Relaxed structures: Pm-3m HoTl(100) on Pm-3m FeCo(110)

5 cells of HoTl(100) on 6 of FeCo(110), with [02-1] along [1-10]; the film is strained by +1.7% and −4.1% in the plane and +2.9% along its normal. The learned potential PET-MAD placed the film on the substrate, for up to three pairs of terminations. DFT then relaxed up to 6 Å on each side of the interface, with the rest of the substrate held and the rest of the film rigid, and the same atoms of each slab alone.

The interface (36 Co, 36 Fe, 20 Ho and 20 Tl atoms), relaxed in r2SCAN+rVV10:
112
Lattice="0 7.9986 0 -8.4838 0 0 0 0 40.32" pbc="T T F"
Co -7.07 0 7.147
Co -4.242 0 7.147
Co -1.414 0 7.147
Fe -5.656 2 7.147
Fe -2.828 2 7.147
Fe 0 2 7.147
Co -7.07 3.999 7.147
Co -4.242 3.999 7.147
Co -1.414 3.999 7.147
Fe -5.656 5.999 7.147
Fe -2.828 5.999 7.147
Fe 0 5.999 7.147
Fe -5.656 0 9.146
Fe -2.828 0 9.146
Fe 0 0 9.146
Co -7.07 2 9.146
Co -4.242 2 9.146
Co -1.414 2 9.146
Fe -5.656 3.999 9.146
Fe -2.828 3.999 9.146
Fe 0 3.999 9.146
Co -7.07 5.999 9.146
Co -4.242 5.999 9.146
Co -1.414 5.999 9.146
Co -7.07 0 11.146
Co -4.242 0 11.146
Co -1.414 0 11.146
Fe -5.656 2 11.146
Fe -2.828 2 11.146
Fe 0 2 11.146
Co -7.07 3.999 11.146
Co -4.242 3.999 11.146
Co -1.414 3.999 11.146
Fe -5.656 5.999 11.146
Fe -2.828 5.999 11.146
Fe 0 5.999 11.146
Fe -5.652 0.004 13.144
Fe -0.003 0 13.143
Co -7.066 2 13.145
Co -4.245 2.003 13.143
Co -1.419 2.004 13.14
Fe -8.475 4.003 13.146
Fe -5.666 4.002 13.144
Fe -2.827 4.001 13.142
Co -7.074 6.004 13.145
Co -4.235 6.001 13.141
Co -1.413 6.001 13.144
Fe -2.828 0.003 13.151
Co -4.246 0.003 15.149
Fe -0.01 2.002 15.119
Co -4.262 3.991 15.119
Co -1.394 4.005 15.122
Fe -5.642 5.996 15.12
Co -7.07 7.996 15.125
Co -1.409 7.993 15.146
Fe -5.639 2.003 15.177
Fe -2.851 1.986 15.15
Co -7.07 3.997 15.162
Fe -2.807 6.01 15.157
Fe -0.02 5.991 15.176
Co -7.112 2 17.029
Co -1.442 1.994 17.038
Fe -2.833 3.994 16.986
Co -7.03 5.996 17.023
Co -4.212 6.007 17.055
Fe -5.729 0.013 17.169
Fe -2.823 0.001 17.176
Co -4.241 2.006 17.233
Fe -5.641 4.061 17.245
Co -1.41 5.991 17.235
Fe -8.413 7.987 17.168
Fe -0.01 3.941 17.264
Ho -1.233 0.939 19.492
Ho -6.212 2.265 19.462
Ho -2.801 4.05 19.546
Ho -7.898 5.807 19.462
Ho -4.401 7.138 19.505
Tl -0.198 3.296 21.384
Tl -5.422 4.778 21.388
Tl -7.058 0.041 21.473
Tl -3.697 1.639 21.456
Tl -1.927 6.45 21.464
Ho -1.108 0.871 23.32
Ho -2.811 4.042 23.311
Ho -4.519 7.215 23.32
Ho -6.207 2.445 23.375
Ho -7.903 5.636 23.373
Tl -7.055 0.043 25.293
Tl -3.661 1.643 25.293
Tl -0.268 3.242 25.293
Tl -5.358 4.842 25.293
Tl -1.964 6.442 25.293
Ho -1.116 0.843 27.214
Ho -6.206 2.442 27.214
Ho -2.813 4.042 27.214
Ho -7.903 5.642 27.214
Ho -4.51 7.242 27.214
Tl -7.048 0.045 29.197
Tl -3.654 1.645 29.197
Tl -0.261 3.245 29.197
Tl -5.351 4.845 29.197
Tl -1.958 6.444 29.197
Ho -1.112 0.842 31.094
Ho -6.202 2.441 31.094
Ho -2.809 4.041 31.094
Ho -7.899 5.641 31.094
Ho -4.505 7.241 31.094
Tl -7.049 0.038 32.884
Tl -3.656 1.638 32.884
Tl -0.262 3.238 32.884
Tl -5.353 4.838 32.884
Tl -1.959 6.437 32.884

The strained slab of Pm-3m HoTl(100) alone (20 Ho and 20 Tl atoms), relaxed in r2SCAN+rVV10:
40
Lattice="0 7.9986 0 -8.4838 0 0 0 0 26.88" pbc="T T F"
Ho -1.111 0.846 6.993
Ho -6.2 2.445 6.994
Ho -2.808 4.044 6.997
Ho -7.899 5.646 6.997
Ho -4.506 7.245 6.994
Tl -7.052 0.047 8.718
Tl -3.657 1.644 8.718
Tl -0.263 3.244 8.717
Tl -5.355 4.845 8.717
Tl -1.963 6.446 8.716
Ho -1.114 0.847 10.676
Ho -6.203 2.447 10.676
Ho -2.81 4.046 10.675
Ho -7.902 5.645 10.675
Ho -4.509 7.245 10.676
Tl -7.054 0.047 12.581
Tl -3.661 1.647 12.581
Tl -0.267 3.247 12.581
Tl -5.358 4.847 12.581
Tl -1.964 6.446 12.581
Ho -1.116 0.847 14.501
Ho -6.206 2.447 14.501
Ho -2.812 4.047 14.501
Ho -7.903 5.646 14.501
Ho -4.509 7.246 14.501
Tl -7.048 0.05 16.484
Tl -3.654 1.65 16.484
Tl -0.26 3.25 16.484
Tl -5.351 4.849 16.484
Tl -1.957 6.449 16.484
Ho -1.112 0.846 18.381
Ho -6.202 2.446 18.381
Ho -2.808 4.046 18.381
Ho -7.899 5.645 18.381
Ho -4.505 7.245 18.381
Tl -7.049 0.043 20.172
Tl -3.655 1.643 20.172
Tl -0.262 3.243 20.172
Tl -5.352 4.842 20.172
Tl -1.959 6.442 20.172

The strained slab of Pm-3m HoTl(100) alone (20 Ho and 20 Tl atoms), relaxed in r2SCAN+rVV10:
40
Lattice="0 7.9986 0 -8.4838 0 0 0 0 26.88" pbc="T T F"
Tl -7.622 0.274 6.812
Tl -4.25 1.871 6.81
Tl -0.841 3.478 6.806
Tl -5.939 5.077 6.812
Tl -2.549 6.673 6.81
Ho -1.693 1.077 8.581
Ho -6.787 2.678 8.591
Ho -3.393 4.27 8.584
Ho -0.001 5.877 8.588
Ho -5.087 7.471 8.594
Tl -7.636 0.277 10.481
Tl -4.241 1.876 10.481
Tl -0.85 3.476 10.481
Tl -5.938 5.075 10.483
Tl -2.544 6.676 10.48
Ho -1.7 1.077 12.401
Ho -6.79 2.676 12.401
Ho -3.397 4.276 12.401
Ho -0.003 5.876 12.401
Ho -5.093 7.476 12.401
Tl -7.638 0.277 14.321
Tl -4.245 1.877 14.321
Tl -0.852 3.476 14.321
Tl -5.942 5.076 14.321
Tl -2.548 6.676 14.321
Ho -1.697 1.072 16.279
Ho -6.787 2.672 16.279
Ho -3.394 4.271 16.279
Ho 0 5.871 16.279
Ho -5.09 7.471 16.279
Tl -7.635 0.272 18.343
Tl -4.241 1.871 18.343
Tl -0.848 3.471 18.343
Tl -5.938 5.071 18.343
Tl -2.544 6.671 18.343
Ho -1.697 1.066 20.17
Ho -6.787 2.665 20.17
Ho -3.393 4.265 20.17
Ho 0 5.865 20.17
Ho -5.09 7.465 20.17
